Relaxed structures from a DFT study of an O vacancy near the interface of Al2O3 on Si(001)

They can include metastable forms and reference structures, such as a clean host or a free molecule. Learned potentials proposed many of the starting structures, and made any amorphous part.

A periodic cell (Al54H4O92Si104), relaxed in r2SCAN:
254
Lattice="10.8885 0 0 0 10.8885 0 0.0498 0.3116 31.9149" pbc="T T T"
O 1.425 4.229 0.059
O 4.007 7.086 0.11
Si 8.356 2.586 0.547
Si 0.224 5.296 0.534
Si 5.076 5.911 0.535
Si 5.994 10.442 0.49
Si 7.709 8.756 0.64
Si 10.674 0.44 0.669
Si 2.54 3.175 0.707
Si 3.025 8.254 0.723
Si 6.851 1.34 1.844
Si 1.364 6.959 1.816
Si 6.775 6.967 1.841
Si 9.543 4.168 1.879
Si 9.469 9.694 1.877
Si 1.404 1.537 1.964
Si 4.077 4.334 1.992
Si 4.299 9.679 2
Si 2.814 0.141 3.236
Si 5.486 2.829 3.156
Si 8.173 5.582 3.166
Si 10.891 8.306 3.175
Si 10.866 2.846 3.325
Si 2.679 5.65 3.321
Si 8.18 0.126 3.35
Si 5.516 8.261 3.377
Si 6.825 4.205 4.549
Si 4.124 1.524 4.603
Si 9.525 6.947 4.567
Si 1.387 9.661 4.555
Si 9.536 1.49 4.687
Si 1.351 4.235 4.651
Si 4.077 6.95 4.679
Si 6.853 9.631 4.713
Si 0.037 0.11 5.97
Si 5.453 0.141 5.995
Si 2.736 2.857 5.974
Si 8.157 2.874 5.984
Si 5.457 5.545 5.954
Si 10.871 5.596 5.98
Si 2.712 8.321 5.987
Si 8.211 8.266 6.023
Si 1.376 1.48 7.341
Si 4.098 4.209 7.331
Si 9.519 4.226 7.349
Si 1.36 6.948 7.347
Si 6.809 6.901 7.346
Si 9.573 9.65 7.348
Si 6.813 1.502 7.359
Si 4.074 9.666 7.351
Si 2.712 0.115 8.722
Si 8.194 0.121 8.695
Si 10.877 2.836 8.694
Si 5.438 2.861 8.705
Si 2.735 5.567 8.686
Si 8.164 5.563 8.728
Si 0.016 8.303 8.722
Si 5.439 8.28 8.693
Si 4.078 1.488 10.043
Si 1.356 4.207 10.034
Si 6.823 9.64 10.042
Si 9.529 1.472 10.099
Si 6.806 4.195 10.086
Si 4.088 6.913 10.076
Si 9.524 6.957 10.061
Si 1.351 9.648 10.112
Si 5.473 0.143 11.367
Si 2.687 2.817 11.388
Si 10.886 5.586 11.381
Si 2.707 8.253 11.44
Si 8.166 8.295 11.446
Si 8.134 2.814 11.459
Si 5.482 5.578 11.451
Si 10.867 10.992 11.497
Si 4.092 4.149 12.695
Si 9.506 4.25 12.72
Si 4.126 9.658 12.676
Si 1.352 1.491 12.824
Si 1.319 6.897 12.816
Si 6.785 1.425 12.851
Si 6.857 6.935 12.854
Si 9.47 9.638 12.883
Si 2.748 5.468 14.038
Si 5.371 2.806 14.136
Si 10.801 2.912 14.091
Si 5.476 8.39 14.096
Si 2.785 10.944 14.07
Si 8.226 5.533 14.222
Si 10.811 8.229 14.222
Si 8.1 10.981 14.318
Si 4.059 6.975 15.243
Si 1.389 4.147 15.438
Si 1.363 9.653 15.41
Si 4.045 1.422 15.544
Si 9.447 1.633 15.546
Si 6.766 4.137 15.475
Si 9.54 6.846 15.742
Si 6.689 9.61 15.754
Si 0.393 0.583 16.478
Si 5.569 5.808 16.548
Si 2.136 2.232 16.619
Si 2.608 8.121 16.654
Si 0.483 5.743 16.879
Si 7.873 2.724 17.029
Si 5.525 0.398 17.095
Si 7.908 8.014 17.056
O 1.521 6.989 17.201
O 6.75 6.737 17.442
O 6.907 1.359 17.489
H 4.77 5.259 17.669
O 3.59 8.689 17.785
H 0.037 0.272 17.884
O 2.283 2.32 18.274
O 0.454 4.997 18.346
O 8.125 3.406 18.442
O 8.476 8.668 18.41
O 5.067 0.398 18.686
O 1.502 10.022 19.219
Al 1.627 0.839 19.349
Al 1.261 3.605 19.305
Al 6.393 6.277 19.283
Al 7.022 0.947 19.38
O 2.685 4.734 19.505
Al 3.777 8.294 19.465
O 8.781 0.677 19.576
O 5.468 7.689 19.559
O 0.371 2.091 19.651
O 5.617 4.788 19.748
O 7.989 5.725 19.745
Al 1.285 6.034 19.833
Al 8.613 9.693 19.898
O 2.295 7.499 19.998
Al 7.466 3.906 20.132
O 10.758 7.149 20.128
O 6.851 10.205 20.167
O 6.52 2.318 20.306
Al 0.88 8.784 20.329
Al 4.458 11.055 20.387
O 2.901 0.992 20.549
Al 9.819 1.714 20.58
Al 4.073 4.544 20.561
Al 9.112 6.738 20.648
O 4.289 9.384 20.75
O 10.169 9.645 20.728
O 0.649 4.577 20.797
O 9.027 3.249 21.092
O 8.117 8.199 21.058
Al 6.086 8.674 21.1
O 4.146 3.115 21.585
O 6.06 6.875 21.87
O 5.042 0.822 21.97
O 10.601 0.979 21.977
Al 5.832 2.536 22.049
O 6.88 4.133 22.026
O 3.435 5.574 21.985
O 1.365 9.254 22.036
Al 10.386 4.572 22.148
Al 3.098 1.664 22.182
O 9.074 5.792 22.154
Al 10.651 10.075 22.446
O 1.739 2.778 22.617
O 7.323 1.667 22.83
Al 4.584 6.674 22.782
Al 6.622 10.834 22.849
Al 8.272 3.17 22.915
Al 2.196 4.532 22.857
Al 8.281 8.495 22.861
Al 7.129 5.708 23.042
O 0.761 5.578 23.106
O 10.047 8.35 23.155
O 4.02 8.257 23.332
O 8.318 10.225 23.336
O 2.554 0.324 23.391
O 10.05 3.232 23.369
Al 2.473 9.239 23.393
Al 0.334 1.848 23.491
O 5.298 2.793 23.943
Al 0.161 7.083 23.932
O 5.44 5.692 23.983
O 7.676 7.247 23.952
O 7.956 4.455 24.237
O 10.736 10.916 24.157
O 3.007 4.219 24.395
O 1.529 8.076 24.503
O 5.711 10.825 24.482
Al 4.891 9.233 24.604
Al 4.749 4.285 24.67
Al 9.159 10.56 24.875
Al 5.135 1.475 25.065
Al 2.212 0.479 25.207
O 1.135 2.055 25.181
O 3.276 9.713 25.226
O 10.306 6.245 25.328
Al 8.912 5.139 25.529
Al 7.462 7.735 25.637
O 3.509 1.66 25.691
Al 2.349 3.229 25.795
O 5.787 8.307 25.785
O 8.55 9.15 25.818
O 8.674 0.817 26.123
Al 2.097 8.535 26.171
O 7.777 6.167 26.433
O 1.312 10.33 26.44
O 5.929 2.039 26.542
O 4.499 4.345 26.464
O 1.862 4.939 26.537
O 9.887 4.27 26.765
O 3.521 7.431 26.803
Al 0.307 5.809 26.9
Al 7.424 1.412 27.143
Al 3.41 5.708 27.063
O 0.865 7.586 27.155
Al 5.209 8.081 27.524
Al 8.237 9.703 27.518
Al 4.742 2.864 27.64
O 2.716 2.896 27.708
Al 0.366 10.905 27.784
O 7.276 8.29 27.872
Al 9.689 3.035 27.969
O 9.938 9.743 28.076
O 7.988 2.682 28.179
Al 7.656 6.583 28.182
O 7.079 10.929 28.184
O 10.62 1.572 28.345
O 5.688 6.498 28.281
O 9.51 6.876 28.489
Al 10.712 8.137 28.486
O 4.707 9.419 28.455
O 4.431 1.356 28.734
O 0.545 5.242 28.665
Al 1.919 4.19 28.844
O 3.334 5.261 28.842
Al 2.702 1.551 28.928
O 5.62 3.759 28.944
O 1.792 10.951 28.943
Al 5.475 10.785 29.115
O 7.994 5.24 29.309
Al 5.01 5.369 29.422
Al 7.304 3.65 29.526
Al 9.853 5.426 29.613
O 9.925 3.548 29.679
O 1.662 2.704 29.894
O 0.624 8.548 29.91
Al 10.858 2.103 30.174
Al 1.411 9.947 30.382
O 5.727 10.968 30.835
O 0.378 0.434 31.023
O 5.505 5.531 31.05
O 7.531 3.169 31.153
O 10.3 6.031 31.172
H 8.179 8.687 31.172
O 2.614 9.646 31.535
H 3.411 2.857 31.552
O 9.776 1.998 31.883

A periodic cell (Al54H4O92Si104, charge +2), relaxed in r2SCAN:
254
Lattice="10.8885 0 0 0 10.8885 0 0.0498 0.3116 31.9149" pbc="T T T"
O 1.467 4.241 0.038
O 4.052 7.093 0.092
Si 0.275 5.313 0.546
Si 5.103 5.904 0.533
Si 8.389 2.581 0.556
Si 7.728 8.778 0.642
Si 6.022 10.478 0.554
Si 10.714 0.429 0.684
Si 2.577 3.186 0.708
Si 3.078 8.267 0.707
Si 1.412 6.98 1.813
Si 6.808 6.969 1.827
Si 6.895 1.361 1.882
Si 9.582 4.176 1.87
Si 9.498 9.692 1.882
Si 1.44 1.545 1.962
Si 4.108 4.341 2
Si 4.324 9.684 2.019
Si 2.842 0.151 3.242
Si 5.518 2.844 3.171
Si 8.208 5.591 3.155
Si 0.038 8.312 3.173
Si 0.011 2.853 3.319
Si 2.712 5.663 3.322
Si 8.224 0.132 3.364
Si 5.55 8.257 3.374
Si 6.86 4.223 4.547
Si 4.154 1.533 4.606
Si 1.381 4.245 4.644
Si 9.558 6.953 4.56
Si 1.414 9.672 4.554
Si 9.575 1.502 4.688
Si 4.11 6.958 4.679
Si 6.884 9.634 4.707
Si 0.07 0.122 5.968
Si 5.486 0.145 5.987
Si 2.764 2.869 5.968
Si 8.19 2.887 5.975
Si 0.012 5.604 5.972
Si 5.49 5.556 5.951
Si 2.742 8.332 5.979
Si 8.242 8.274 6.016
Si 1.406 1.492 7.335
Si 6.844 1.513 7.343
Si 4.128 4.221 7.321
Si 9.55 4.237 7.341
Si 6.838 6.913 7.337
Si 1.39 6.959 7.334
Si 4.103 9.675 7.343
Si 9.6 9.665 7.338
Si 2.743 0.127 8.708
Si 8.222 0.141 8.682
Si 0.017 2.848 8.685
Si 5.468 2.869 8.687
Si 2.765 5.58 8.672
Si 8.192 5.574 8.713
Si 0.044 8.316 8.702
Si 5.465 8.287 8.684
Si 4.105 1.503 10.024
Si 1.387 4.221 10.018
Si 9.549 6.974 10.035
Si 6.844 9.66 10.017
Si 9.553 1.493 10.09
Si 6.833 4.205 10.065
Si 4.113 6.92 10.07
Si 1.38 9.658 10.09
Si 5.492 0.157 11.345
Si 0.024 5.606 11.349
Si 2.72 2.831 11.371
Si 5.507 5.573 11.436
Si 2.728 8.264 11.426
Si 8.188 8.317 11.409
Si 10.899 0.117 11.469
Si 8.158 2.842 11.451
Si 4.123 4.146 12.701
Si 9.537 4.29 12.701
Si 4.139 9.679 12.657
Si 6.799 1.443 12.823
Si 1.383 1.502 12.794
Si 1.336 6.904 12.795
Si 6.881 6.952 12.807
Si 9.502 9.648 12.84
Si 10.845 2.941 14.043
Si 2.76 5.47 14.02
Si 5.487 8.383 14.048
Si 2.796 10.956 14.06
Si 5.379 2.775 14.155
Si 8.275 5.613 14.195
Si 10.826 8.243 14.192
Si 8.134 11.002 14.252
Si 4.023 7.021 15.217
Si 1.418 4.143 15.429
Si 6.793 4.208 15.386
Si 1.349 9.674 15.382
Si 9.485 1.656 15.465
Si 4.035 1.381 15.594
Si 6.741 9.606 15.654
Si 9.571 6.92 15.769
Si 5.6 5.879 16.428
Si 0.37 0.584 16.471
Si 2.124 2.215 16.64
Si 2.577 8.159 16.647
Si 0.494 5.75 16.837
Si 7.878 2.758 16.869
Si 5.588 0.288 17.048
Si 7.909 8.122 17.071
O 6.876 1.4 17.205
O 1.547 6.976 17.221
O 6.781 6.799 17.328
H 4.951 5.344 17.678
O 3.522 8.769 17.805
H 10.841 0.248 17.852
O 2.253 2.294 18.308
O 0.405 4.974 18.299
O 7.919 3.089 18.495
O 8.171 8.793 18.529
O 5.506 0.275 18.769
Al 6.273 6.115 18.998
Al 7.067 1.45 19.082
O 1.349 10.014 19.244
Al 1.185 3.567 19.274
Al 1.645 0.806 19.384
Al 3.662 8.241 19.443
O 2.615 4.703 19.498
O 5.354 7.509 19.454
O 0.306 2.031 19.637
O 7.873 5.641 19.628
O 8.52 0.616 19.693
O 5.552 4.725 19.777
Al 1.197 6.004 19.765
O 10.648 7.13 20.031
O 2.192 7.47 19.995
Al 8.411 9.71 20.083
Al 7.33 3.927 20.232
Al 0.76 8.751 20.314
O 6.378 2.336 20.386
O 3.041 0.861 20.483
Al 9.021 6.64 20.526
Al 4.703 10.955 20.46
Al 9.738 1.673 20.574
Al 3.991 4.492 20.554
O 0.543 4.56 20.737
O 4.309 9.256 20.741
O 10.014 9.588 20.809
Al 5.986 8.369 20.908
O 8.92 3.213 21.061
O 7.999 8.054 21.053
O 6.669 10.072 21.066
O 4.073 3.099 21.631
O 10.581 0.949 21.933
O 3.375 5.534 21.973
O 5.936 6.942 21.962
O 1.34 9.241 21.994
O 4.976 0.818 22.084
Al 3.091 1.565 22.141
Al 5.758 2.541 22.131
O 6.814 4.152 22.072
Al 10.373 4.584 22.138
O 9.03 5.777 22.086
Al 10.65 10.061 22.444
O 1.708 2.694 22.562
O 7.358 1.676 22.828
Al 2.191 4.428 22.846
Al 4.469 6.61 22.825
Al 8.419 8.279 22.814
Al 6.6 10.941 22.848
Al 8.263 3.182 22.907
O 0.765 5.52 23.093
Al 7.045 5.663 23.113
O 10.1 8.268 23.152
O 10.031 3.227 23.322
O 8.074 9.953 23.322
O 2.468 0.257 23.389
Al 2.465 9.255 23.362
Al 0.283 1.817 23.463
O 3.962 8.155 23.496
Al 0.192 7.011 23.947
O 7.607 7.204 23.927
O 5.318 2.744 23.972
O 5.38 5.652 24.01
O 10.504 10.906 24.1
O 7.956 4.458 24.251
O 2.992 4.148 24.382
O 5.769 10.767 24.427
O 1.453 8.132 24.453
Al 4.726 4.207 24.694
Al 8.981 10.44 24.838
Al 5.134 1.348 25.059
O 1.094 2.02 25.14
Al 2.193 0.473 25.217
Al 4.392 8.492 25.221
O 10.304 6.216 25.338
O 3.172 9.727 25.334
Al 8.917 5.109 25.568
Al 7.484 7.683 25.606
O 3.487 1.637 25.659
Al 2.299 3.197 25.794
O 8.589 9.02 25.849
O 5.882 8.271 26.067
Al 1.867 8.599 26.131
O 8.559 0.581 26.234
O 3.419 7.37 26.307
O 1.155 10.359 26.379
O 5.898 2.017 26.535
O 4.498 4.365 26.454
O 1.808 4.919 26.485
O 7.801 6.173 26.467
O 9.875 4.243 26.794
Al 3.354 5.721 26.936
Al 0.268 5.794 26.966
Al 7.362 1.393 27.201
O 0.867 7.582 27.189
Al 8.304 9.801 27.499
Al 4.74 2.879 27.635
O 2.736 2.902 27.696
Al 0.35 10.919 27.812
Al 5.708 8.233 27.901
Al 9.683 3.037 28.034
O 7.487 8.346 28.135
O 9.967 9.736 28.122
O 7.978 2.678 28.19
Al 7.786 6.564 28.238
O 7.041 10.92 28.252
O 10.617 1.577 28.365
O 5.826 6.551 28.382
O 9.623 6.782 28.433
Al 10.72 8.138 28.54
O 4.744 9.412 28.61
O 4.436 1.374 28.745
O 0.595 5.196 28.687
O 3.357 5.347 28.737
Al 2.708 1.547 28.93
O 5.623 3.791 28.919
Al 1.984 4.194 28.869
O 1.813 10.935 28.905
Al 5.472 10.845 29.224
O 8.063 5.216 29.344
Al 5.015 5.4 29.409
Al 7.291 3.657 29.557
O 9.955 3.535 29.724
Al 9.92 5.382 29.665
O 1.696 2.699 29.89
O 0.662 8.538 29.939
Al 10.89 2.098 30.222
Al 1.453 9.945 30.387
O 5.726 11.068 30.913
O 0.431 0.433 31.028
O 5.492 5.496 31.043
O 7.55 3.145 31.161
O 10.355 6.065 31.18
H 8.184 8.734 31.162
H 3.448 2.88 31.545
O 2.693 9.652 31.497
O 9.81 1.982 31.885

A periodic cell (Al54H4O92Si104, charge +1, net moment 1 μB), relaxed in r2SCAN:
254
Lattice="10.8885 0 0 0 10.8885 0 0.0498 0.3116 31.9149" pbc="T T T"
O 1.455 4.239 0.011
O 4.043 7.077 0.101
Si 0.248 5.295 0.529
Si 6.015 10.446 0.509
Si 8.373 2.57 0.57
Si 5.105 5.904 0.555
Si 7.73 8.762 0.649
Si 10.693 0.415 0.695
Si 2.564 3.188 0.697
Si 3.058 8.246 0.713
Si 1.388 6.962 1.812
Si 6.803 6.968 1.85
Si 6.869 1.338 1.869
Si 9.572 4.165 1.879
Si 9.484 9.687 1.904
Si 1.433 1.541 1.955
Si 4.094 4.335 2.004
Si 4.316 9.678 2.001
Si 2.84 0.149 3.239
Si 5.507 2.836 3.172
Si 8.206 5.586 3.171
Si 0.032 8.305 3.186
Si 0.008 2.848 3.326
Si 2.699 5.658 3.328
Si 8.203 0.13 3.372
Si 5.54 8.266 3.381
Si 4.147 1.53 4.615
Si 6.852 4.217 4.556
Si 9.553 6.952 4.579
Si 1.412 9.672 4.561
Si 9.564 1.501 4.696
Si 1.374 4.242 4.658
Si 4.1 6.96 4.685
Si 6.872 9.636 4.725
Si 0.066 0.124 5.977
Si 5.48 0.151 6.008
Si 2.761 2.87 5.984
Si 8.187 2.889 5.992
Si 0.011 5.606 5.992
Si 5.485 5.56 5.96
Si 2.74 8.335 5.995
Si 8.238 8.278 6.032
Si 4.126 4.225 7.338
Si 1.401 1.496 7.353
Si 6.841 1.519 7.365
Si 9.546 4.241 7.362
Si 6.834 6.917 7.354
Si 1.389 6.964 7.356
Si 4.1 9.68 7.365
Si 9.598 9.671 7.356
Si 2.742 0.136 8.731
Si 8.225 0.15 8.706
Si 0.019 2.857 8.708
Si 5.469 2.879 8.711
Si 2.768 5.587 8.695
Si 8.192 5.585 8.734
Si 0.045 8.326 8.726
Si 5.467 8.296 8.706
Si 1.391 4.229 10.045
Si 6.85 9.668 10.044
Si 4.107 1.512 10.052
Si 9.557 1.505 10.117
Si 6.835 4.218 10.09
Si 4.117 6.93 10.095
Si 9.549 6.987 10.061
Si 1.382 9.67 10.118
Si 5.501 0.17 11.37
Si 2.724 2.842 11.399
Si 0.031 5.622 11.371
Si 2.735 8.278 11.448
Si 8.193 8.33 11.439
Si 0.02 0.136 11.499
Si 8.164 2.859 11.474
Si 5.515 5.59 11.463
Si 4.128 4.164 12.725
Si 9.544 4.309 12.724
Si 4.149 9.691 12.682
Si 1.391 1.521 12.834
Si 6.805 1.466 12.849
Si 1.344 6.922 12.819
Si 6.89 6.966 12.845
Si 9.507 9.669 12.869
Si 2.763 5.49 14.033
Si 10.858 2.964 14.054
Si 5.497 8.398 14.071
Si 2.815 10.976 14.072
Si 5.393 2.798 14.176
Si 8.289 5.637 14.215
Si 10.846 8.267 14.207
Si 8.146 0.151 14.274
Si 4.031 7.034 15.237
Si 1.426 4.163 15.445
Si 6.825 4.218 15.402
Si 1.379 9.69 15.396
Si 9.499 1.696 15.487
Si 4.044 1.408 15.606
Si 6.753 9.638 15.667
Si 9.591 6.949 15.783
Si 5.654 5.922 16.407
Si 0.394 0.608 16.462
Si 2.127 2.239 16.63
Si 2.594 8.173 16.652
Si 0.514 5.783 16.841
Si 7.901 2.781 16.873
Si 5.604 0.327 17.038
Si 7.936 8.16 17.07
O 6.906 1.418 17.227
O 6.81 6.847 17.341
O 1.567 7.003 17.267
H 5.023 5.389 17.679
H 10.854 0.256 17.84
O 3.535 8.794 17.813
O 2.262 2.34 18.31
O 0.421 5.014 18.317
O 7.924 3.116 18.511
O 8.202 8.816 18.544
O 5.507 0.328 18.775
Al 6.277 6.123 18.973
Al 7.08 1.483 19.089
Al 1.204 3.608 19.274
O 1.357 10.051 19.284
Al 1.639 0.85 19.352
Al 3.684 8.263 19.442
O 2.633 4.753 19.534
O 5.364 7.505 19.485
O 7.878 5.669 19.638
O 8.535 0.646 19.715
O 0.316 2.075 19.652
O 5.565 4.751 19.802
Al 1.211 6.043 19.764
O 10.663 7.164 20.049
O 2.211 7.508 20.025
Al 8.444 9.731 20.087
Al 7.337 3.96 20.235
Al 0.778 8.775 20.333
O 6.388 2.365 20.403
Al 4.664 11.017 20.419
O 3.022 0.915 20.491
Al 9.033 6.665 20.53
Al 9.75 1.713 20.581
Al 4.008 4.562 20.591
O 4.352 9.312 20.7
O 0.562 4.597 20.757
O 10.032 9.613 20.845
Al 6.014 8.393 20.908
O 8.916 3.238 21.079
O 8.032 8.077 21.083
O 6.723 10.093 21.063
O 4.062 3.15 21.663
O 10.572 0.989 21.959
O 3.413 5.609 22.032
O 5.967 7.002 22.019
O 1.343 9.252 22.031
O 4.998 0.85 22.063
Al 3.076 1.6 22.149
Al 5.757 2.599 22.131
O 6.815 4.194 22.086
O 9.057 5.816 22.099
Al 10.404 4.637 22.165
Al 10.67 10.1 22.463
O 1.711 2.72 22.596
Al 6.66 10.986 22.722
O 7.351 1.716 22.854
Al 8.274 3.225 22.909
Al 2.222 4.463 22.862
Al 4.495 6.713 22.895
Al 8.461 8.288 22.853
O 0.797 5.555 23.12
Al 7.044 5.707 23.149
O 10.142 8.313 23.238
O 10.042 3.274 23.336
O 8.057 9.981 23.338
O 2.502 0.263 23.42
O 4.074 8.38 23.382
Al 2.458 9.256 23.385
Al 0.278 1.858 23.491
O 5.325 2.793 23.989
Al 0.249 7.041 24.003
O 7.653 7.23 23.983
O 5.379 5.695 24.051
O 10.541 10.922 24.115
O 7.955 4.476 24.249
O 2.997 4.158 24.404
O 5.676 10.767 24.362
O 1.614 8.056 24.52
Al 4.72 4.258 24.736
Al 4.818 9.262 24.782
Al 8.983 10.524 24.839
Al 5.115 1.426 25.056
Al 2.178 0.474 25.25
O 1.095 2.033 25.168
O 10.316 6.219 25.35
O 3.26 9.754 25.384
Al 8.92 5.119 25.563
O 3.482 1.649 25.668
Al 7.444 7.716 25.685
Al 2.305 3.216 25.824
O 5.771 8.285 25.837
O 8.498 9.142 25.867
O 8.544 0.864 25.996
Al 2.086 8.528 26.232
O 7.76 6.135 26.443
O 1.206 10.317 26.407
O 4.469 4.313 26.508
O 1.848 4.944 26.506
O 5.868 1.969 26.557
O 9.885 4.235 26.779
O 3.51 7.401 26.844
Al 0.3 5.778 26.948
Al 7.389 1.386 27.143
Al 3.377 5.675 27.12
O 0.853 7.569 27.173
Al 5.195 8.027 27.592
Al 8.201 9.639 27.591
Al 4.706 2.82 27.674
O 2.664 2.866 27.729
Al 0.318 10.859 27.803
O 7.252 8.223 27.916
Al 9.669 2.999 27.986
O 9.9 9.693 28.111
O 7.962 2.657 28.173
Al 7.641 6.517 28.206
O 7.067 10.896 28.188
O 5.666 6.432 28.3
O 10.57 1.52 28.354
O 9.516 6.805 28.46
Al 10.692 8.093 28.517
O 4.706 9.392 28.481
O 4.389 1.313 28.742
O 0.557 5.197 28.687
Al 2.659 1.495 28.942
O 3.315 5.208 28.89
O 1.76 10.888 28.925
O 5.601 3.708 28.969
Al 1.904 4.136 28.965
Al 5.459 10.764 29.152
O 7.989 5.19 29.323
Al 4.997 5.315 29.468
Al 7.288 3.603 29.551
Al 9.85 5.377 29.635
O 9.923 3.51 29.683
O 1.632 2.623 29.93
O 0.612 8.501 29.929
Al 10.816 2.046 30.211
Al 1.399 9.902 30.399
O 5.747 10.979 30.848
O 0.366 0.381 31.035
O 5.532 5.501 31.072
O 7.549 3.127 31.165
O 10.306 6.018 31.168
H 8.203 8.704 31.176
H 3.441 2.893 31.528
O 2.653 9.618 31.496
O 9.791 1.971 31.888
